Relaxed structures: I4/mmm Ca2ZnN2(001) on Pm-3m SrTiO3(100)

5 cells of Ca2ZnN2(001) on 4 of SrTiO3(100), with [120] along [010]; the film is strained by −2.1% and −2.1% in the plane and +0.9% along its normal. The learned potential PET-MAD placed the film on the substrate, for up to three pairs of terminations. DFT then relaxed up to 6 Å on each side of the interface, with the rest of the substrate held and the rest of the film rigid, and the same atoms of each slab alone.

The interface (40 Ca, 40 N, 60 O, 20 Sr, 20 Ti and 20 Zn atoms), relaxed in r2SCAN+rVV10:
200
Lattice="7.804 0 0 0 7.804 0 0 0 56" pbc="T T F"
O 1.948 1.948 6.536
O 5.85 1.948 6.536
O 1.948 5.85 6.536
O 5.85 5.85 6.536
Sr 0.004 0.002 6.745
Sr 3.906 0.002 6.745
Sr 0.004 3.904 6.745
Sr 3.906 3.904 6.745
Ti 1.952 1.952 8.437
Ti 5.854 1.952 8.437
Ti 1.952 5.854 8.437
Ti 5.854 5.854 8.437
O 3.901 1.949 8.482
O 7.803 1.949 8.482
O 1.95 3.9 8.481
O 5.852 3.9 8.481
O 3.901 5.851 8.482
O 7.803 5.851 8.482
O 1.95 7.802 8.481
O 5.852 7.802 8.481
O 1.95 1.949 10.448
O 5.852 1.949 10.448
O 1.95 5.851 10.448
O 5.852 5.851 10.448
Sr 0.002 0.001 10.49
Sr 3.904 0.001 10.49
Sr 0.002 3.903 10.49
Sr 3.904 3.903 10.49
O 1.951 0 12.383
O 5.853 0 12.383
O 0 1.951 12.383
Ti 1.951 1.951 12.383
O 3.902 1.951 12.383
Ti 5.853 1.951 12.383
O 1.951 3.902 12.383
O 5.853 3.902 12.383
O 0 5.853 12.383
Ti 1.951 5.853 12.383
O 3.902 5.853 12.383
Ti 5.853 5.853 12.383
Sr 0 0 14.334
Sr 3.902 0 14.334
O 1.951 1.951 14.334
O 5.853 1.951 14.334
Sr 0 3.902 14.334
Sr 3.902 3.902 14.334
O 1.951 5.853 14.334
O 5.853 5.853 14.334
O 1.951 0 16.285
O 5.853 0 16.285
O 0 1.951 16.285
Ti 1.951 1.951 16.285
O 3.902 1.951 16.285
Ti 5.853 1.951 16.285
O 1.951 3.902 16.285
O 5.853 3.902 16.285
O 0 5.853 16.285
Ti 1.951 5.853 16.285
O 3.902 5.853 16.285
Ti 5.853 5.853 16.285
Sr 0 0 18.236
Sr 3.902 0 18.236
O 1.951 1.951 18.236
O 5.853 1.951 18.236
Sr 0 3.902 18.236
Sr 3.902 3.902 18.236
O 1.951 5.853 18.236
O 5.853 5.853 18.236
Ti 5.905 1.946 20.125
Ti 1.972 1.956 20.124
O 7.783 2.025 20.106
O 5.754 3.917 20.142
O 5.922 0.033 20.233
O 3.877 1.87 20.237
O 2.038 3.874 20.168
O 0.01 5.776 20.182
Ti 1.937 5.836 20.241
Ti 5.864 5.822 20.241
O 3.91 5.924 20.222
O 1.873 7.793 20.214
O 1.743 1.926 22.101
O 5.898 2.152 22.102
Sr 3.904 4.012 22.138
Sr 3.895 7.694 22.12
O 1.95 5.744 22.165
O 5.952 5.867 22.163
Sr 0.013 7.665 22.179
Sr 7.8 4.036 22.35
Ti 1.815 1.768 23.857
O 3.823 1.881 23.925
Ti 5.677 2.103 23.855
O 5.846 0.168 24.003
O 4.006 5.925 24.048
O 2.034 7.748 24.06
O 7.763 1.938 24.211
O 2.006 3.762 24.199
O 5.782 3.916 24.235
O 0.053 5.906 24.333
Ti 2.207 5.628 24.393
Ti 5.961 6.171 24.383
Ca 3.63 0.061 25.858
N 2.55 5.495 26.324
N 5.79 6.524 26.318
Ca 7.008 1.433 26.363
Ca 5.156 4.186 26.37
Ca 1.927 3.135 26.495
Ca 0.294 6.126 26.585
N 1.354 0.731 26.834
N 4.612 1.994 26.781
N 7.522 3.781 26.937
Zn 2.756 5.516 28.214
Zn 5.694 6.778 28.207
Zn 1.328 0.68 28.615
Zn 4.434 2.048 28.564
Zn 7.456 3.724 28.697
N 2.757 5.319 30.028
N 5.878 6.853 30.029
N 1.216 0.608 30.43
N 4.318 2.169 30.386
Ca 6.684 1.39 30.545
Ca 1.993 2.96 30.549
N 7.435 3.74 30.496
Ca 5.099 4.494 30.5
Ca 0.409 6.089 30.504
Ca 3.546 7.652 30.527
Ca 1.204 0.615 32.748
Ca 4.325 2.176 32.748
Ca 7.447 3.737 32.748
Ca 2.764 5.298 32.748
Ca 5.886 6.859 32.748
N 6.665 1.396 32.977
N 1.983 2.957 32.977
N 5.104 4.517 32.977
N 0.422 6.078 32.977
N 3.544 7.639 32.977
Zn 6.666 1.396 34.804
Zn 1.983 2.957 34.804
Zn 5.105 4.518 34.804
Zn 0.422 6.078 34.804
Zn 3.544 7.639 34.804
N 6.666 1.395 36.632
N 1.983 2.956 36.632
N 5.105 4.517 36.632
N 0.423 6.078 36.632
N 3.544 7.639 36.632
Ca 1.203 0.615 36.858
Ca 4.325 2.176 36.858
Ca 7.447 3.737 36.858
Ca 2.764 5.298 36.858
Ca 5.886 6.858 36.858
Ca 6.666 1.396 39.069
Ca 1.984 2.957 39.069
Ca 5.106 4.517 39.069
Ca 0.423 6.078 39.069
Ca 3.545 7.639 39.069
N 1.202 0.615 39.297
N 4.324 2.176 39.297
N 7.446 3.737 39.297
N 2.763 5.298 39.297
N 5.885 6.859 39.297
Zn 1.203 0.616 41.125
Zn 4.324 2.176 41.125
Zn 7.446 3.737 41.125
Zn 2.764 5.298 41.125
Zn 5.885 6.859 41.125
N 1.203 0.615 42.953
N 4.325 2.176 42.953
N 7.446 3.737 42.953
N 2.764 5.298 42.953
N 5.886 6.858 42.953
Ca 6.666 1.396 43.178
Ca 1.984 2.956 43.178
Ca 5.105 4.517 43.178
Ca 0.423 6.078 43.178
Ca 3.545 7.639 43.178
Ca 1.204 0.614 45.365
Ca 4.326 2.175 45.365
Ca 7.447 3.736 45.365
Ca 2.765 5.296 45.365
Ca 5.887 6.857 45.365
N 6.666 1.394 45.581
N 1.984 2.954 45.581
N 5.105 4.515 45.581
N 0.423 6.076 45.581
N 3.545 7.637 45.581
Zn 6.668 1.397 47.401
Zn 1.985 2.957 47.401
Zn 5.107 4.518 47.401
Zn 0.425 6.079 47.401
Zn 3.546 7.64 47.401
N 6.666 1.396 49.227
N 1.984 2.957 49.227
N 5.106 4.517 49.227
N 0.423 6.078 49.227
N 3.545 7.639 49.227
Ca 1.207 0.615 49.495
Ca 4.329 2.176 49.495
Ca 7.45 3.736 49.495
Ca 2.768 5.297 49.495
Ca 5.89 6.858 49.495

The strained slab of I4/mmm Ca2ZnN2(001) alone (40 Ca, 40 N and 20 Zn atoms), relaxed in r2SCAN+rVV10:
100
Lattice="7.804 0 0 0 7.804 0 0 0 38.4" pbc="T T F"
Ca 6.661 1.385 7.683
Ca 1.979 2.945 7.683
Ca 5.101 4.506 7.683
Ca 0.418 6.067 7.683
Ca 3.54 7.628 7.683
N 1.198 0.604 7.92
N 4.319 2.165 7.92
N 7.441 3.726 7.92
N 2.759 5.287 7.92
N 5.88 6.848 7.92
Zn 1.199 0.605 9.746
Zn 4.321 2.166 9.746
Zn 7.442 3.726 9.746
Zn 2.76 5.287 9.746
Zn 5.882 6.848 9.746
N 1.2 0.605 11.568
N 4.321 2.166 11.568
N 7.443 3.726 11.568
N 2.761 5.287 11.568
N 5.882 6.848 11.568
Ca 6.663 1.385 11.796
Ca 1.98 2.946 11.796
Ca 5.102 4.507 11.796
Ca 0.419 6.068 11.796
Ca 3.541 7.628 11.796
Ca 1.2 0.605 13.985
Ca 4.322 2.166 13.985
Ca 7.443 3.727 13.985
Ca 2.761 5.288 13.985
Ca 5.882 6.848 13.985
N 6.662 1.386 14.213
N 1.979 2.946 14.213
N 5.101 4.507 14.213
N 0.419 6.068 14.213
N 3.54 7.629 14.213
Zn 6.662 1.386 16.041
Zn 1.98 2.947 16.041
Zn 5.101 4.508 16.041
Zn 0.419 6.068 16.041
Zn 3.541 7.629 16.041
N 6.662 1.385 17.869
N 1.98 2.946 17.869
N 5.102 4.507 17.869
N 0.419 6.068 17.869
N 3.541 7.629 17.869
Ca 1.2 0.605 18.095
Ca 4.322 2.166 18.095
Ca 7.443 3.727 18.095
Ca 2.761 5.287 18.095
Ca 5.882 6.848 18.095
Ca 6.663 1.386 20.305
Ca 1.98 2.946 20.305
Ca 5.102 4.507 20.305
Ca 0.42 6.068 20.305
Ca 3.541 7.629 20.305
N 1.199 0.605 20.534
N 4.321 2.166 20.534
N 7.442 3.727 20.534
N 2.76 5.288 20.534
N 5.881 6.848 20.534
Zn 1.199 0.606 22.362
Zn 4.321 2.166 22.362
Zn 7.443 3.727 22.362
Zn 2.76 5.288 22.362
Zn 5.882 6.849 22.362
N 1.2 0.605 24.19
N 4.321 2.166 24.19
N 7.443 3.727 24.19
N 2.76 5.287 24.19
N 5.882 6.848 24.19
Ca 6.663 1.386 24.415
Ca 1.98 2.946 24.415
Ca 5.102 4.507 24.415
Ca 0.419 6.068 24.415
Ca 3.541 7.629 24.415
Ca 1.201 0.604 26.602
Ca 4.322 2.165 26.602
Ca 7.444 3.726 26.602
Ca 2.762 5.287 26.602
Ca 5.883 6.847 26.602
N 6.663 1.384 26.818
N 1.98 2.945 26.818
N 5.102 4.505 26.818
N 0.419 6.066 26.818
N 3.541 7.627 26.818
Zn 6.664 1.387 28.638
Zn 1.982 2.947 28.638
Zn 5.103 4.508 28.638
Zn 0.421 6.069 28.638
Zn 3.543 7.63 28.638
N 6.663 1.386 30.464
N 1.98 2.947 30.464
N 5.102 4.507 30.464
N 0.42 6.068 30.464
N 3.541 7.629 30.464
Ca 1.204 0.605 30.732
Ca 4.325 2.166 30.732
Ca 7.447 3.727 30.732
Ca 2.764 5.287 30.732
Ca 5.886 6.848 30.732

The interface (40 Ca, 40 N, 60 O, 20 Sr, 20 Ti and 20 Zn atoms), relaxed in r2SCAN+rVV10:
200
Lattice="7.804 0 0 0 7.804 0 0 0 56" pbc="T T F"
O 1.989 0.035 6.501
O 5.891 0.035 6.501
O 0.046 1.979 6.507
O 3.948 1.979 6.507
O 1.989 3.937 6.501
O 5.891 3.937 6.501
O 0.046 5.881 6.507
O 3.948 5.881 6.507
Ti 1.89 1.905 6.595
Ti 5.792 1.905 6.595
Ti 1.89 5.806 6.595
Ti 5.792 5.806 6.595
Sr 3.867 3.886 8.335
Sr 7.769 3.886 8.335
Sr 3.867 7.787 8.335
Sr 7.769 7.787 8.335
O 1.97 1.957 8.435
O 5.872 1.957 8.435
O 1.97 5.859 8.435
O 5.872 5.859 8.435
O 1.979 0.001 10.386
O 5.881 0.001 10.386
Ti 1.908 1.948 10.403
Ti 5.81 1.948 10.403
O 0.022 1.952 10.386
O 3.924 1.952 10.386
O 1.979 3.902 10.386
O 5.881 3.902 10.386
Ti 1.908 5.85 10.403
Ti 5.81 5.85 10.403
O 0.022 5.854 10.386
O 3.924 5.854 10.386
Sr 0 0 12.325
Sr 3.902 0 12.325
O 1.951 1.951 12.325
O 5.853 1.951 12.325
Sr 0 3.902 12.325
Sr 3.902 3.902 12.325
O 1.951 5.853 12.325
O 5.853 5.853 12.325
O 1.951 0 14.276
O 5.853 0 14.276
O 0 1.951 14.276
Ti 1.951 1.951 14.276
O 3.902 1.951 14.276
Ti 5.853 1.951 14.276
O 1.951 3.902 14.276
O 5.853 3.902 14.276
O 0 5.853 14.276
Ti 1.951 5.853 14.276
O 3.902 5.853 14.276
Ti 5.853 5.853 14.276
Sr 0 0 16.227
Sr 3.902 0 16.227
O 1.951 1.951 16.227
O 5.853 1.951 16.227
Sr 0 3.902 16.227
Sr 3.902 3.902 16.227
O 1.951 5.853 16.227
O 5.853 5.853 16.227
O 1.951 0 18.178
O 5.853 0 18.178
O 0 1.951 18.178
Ti 1.951 1.951 18.178
O 3.902 1.951 18.178
Ti 5.853 1.951 18.178
O 1.951 3.902 18.178
O 5.853 3.902 18.178
O 0 5.853 18.178
Ti 1.951 5.853 18.178
O 3.902 5.853 18.178
Ti 5.853 5.853 18.178
Sr 0 0.001 20.079
Sr 3.901 0 20.087
O 5.857 1.898 20.121
O 2.004 1.954 20.121
Sr 0 3.903 20.085
Sr 3.901 3.902 20.078
O 5.801 5.849 20.121
O 1.948 5.906 20.121
O 0.037 1.942 22.009
O 1.973 3.938 22.009
O 5.833 3.866 22.01
O 7.769 5.862 22.009
O 1.962 0.033 22.136
O 3.936 1.929 22.137
Ti 1.949 1.967 22.111
Ti 5.868 1.953 22.111
Ti 5.854 5.838 22.11
Ti 1.935 5.852 22.111
O 3.87 5.874 22.137
O 5.843 7.77 22.136
Sr 3.901 0.001 23.845
Sr 0 3.903 23.845
Sr 3.903 3.902 23.819
Sr 7.802 7.803 23.821
O 6.066 1.918 24.022
O 1.985 2.164 24.022
O 5.822 5.641 24.022
O 1.74 5.886 24.022
Ca 6.723 1.686 26.346
Ca 2.22 2.819 26.346
Ca 5.589 4.988 26.346
Ca 1.088 6.121 26.346
N 0.003 3.904 26.554
N 1.553 0.624 26.742
N 4.527 2.355 26.742
N 3.283 5.454 26.742
N 6.258 7.184 26.741
Ca 3.906 0.002 27.073
Zn 0.004 3.903 28.409
Zn 1.417 0.714 28.553
Zn 4.62 2.492 28.553
Zn 3.194 5.316 28.553
Zn 6.397 7.092 28.552
N 0.006 3.903 30.242
N 1.554 0.775 30.371
N 4.682 2.356 30.371
N 3.134 5.45 30.371
N 6.263 7.031 30.371
Ca 3.908 0.001 30.615
Ca 7.013 1.576 30.571
Ca 2.333 3.106 30.571
Ca 5.483 4.7 30.571
Ca 0.803 6.23 30.571
Ca 1.567 0.781 32.771
Ca 4.689 2.342 32.771
Ca 0.006 3.903 32.771
Ca 3.128 5.464 32.771
Ca 6.25 7.025 32.771
N 3.907 0.001 33
N 7.029 1.562 33
N 2.347 3.123 33
N 5.468 4.683 33
N 0.786 6.244 33
Zn 3.908 0.001 34.827
Zn 7.029 1.562 34.827
Zn 2.347 3.123 34.827
Zn 5.469 4.684 34.827
Zn 0.786 6.245 34.827
N 3.908 0.001 36.655
N 7.03 1.562 36.655
N 2.347 3.123 36.655
N 5.469 4.683 36.655
N 0.786 6.244 36.655
Ca 1.567 0.781 36.881
Ca 4.689 2.342 36.881
Ca 0.006 3.903 36.881
Ca 3.128 5.464 36.881
Ca 6.25 7.024 36.881
Ca 3.908 0.001 39.092
Ca 7.03 1.562 39.092
Ca 2.348 3.123 39.092
Ca 5.469 4.683 39.092
Ca 0.787 6.244 39.092
N 1.566 0.781 39.321
N 4.688 2.342 39.321
N 0.005 3.903 39.321
N 3.127 5.464 39.321
N 6.249 7.025 39.321
Zn 1.567 0.782 41.148
Zn 4.688 2.343 41.148
Zn 0.006 3.903 41.148
Zn 3.127 5.464 41.148
Zn 6.249 7.025 41.148
N 1.567 0.781 42.976
N 4.688 2.342 42.976
N 0.006 3.903 42.976
N 3.128 5.464 42.976
N 6.249 7.024 42.976
Ca 3.908 0.001 43.202
Ca 7.03 1.562 43.202
Ca 2.348 3.123 43.202
Ca 5.469 4.683 43.202
Ca 0.787 6.244 43.202
Ca 1.568 0.78 45.388
Ca 4.69 2.341 45.388
Ca 0.007 3.902 45.388
Ca 3.129 5.463 45.388
Ca 6.25 7.024 45.388
N 7.03 1.56 45.605
N 2.348 3.121 45.605
N 5.469 4.681 45.605
N 0.787 6.242 45.605
N 3.908 7.803 45.605
Zn 3.91 0.002 47.424
Zn 7.031 1.563 47.424
Zn 2.349 3.123 47.424
Zn 5.471 4.684 47.424
Zn 0.788 6.245 47.424
N 3.908 0.001 49.251
N 7.03 1.562 49.251
N 2.348 3.123 49.251
N 5.469 4.684 49.251
N 0.787 6.244 49.251
Ca 1.571 0.781 49.519
Ca 4.692 2.342 49.519
Ca 0.01 3.903 49.519
Ca 3.132 5.463 49.519
Ca 6.253 7.024 49.519
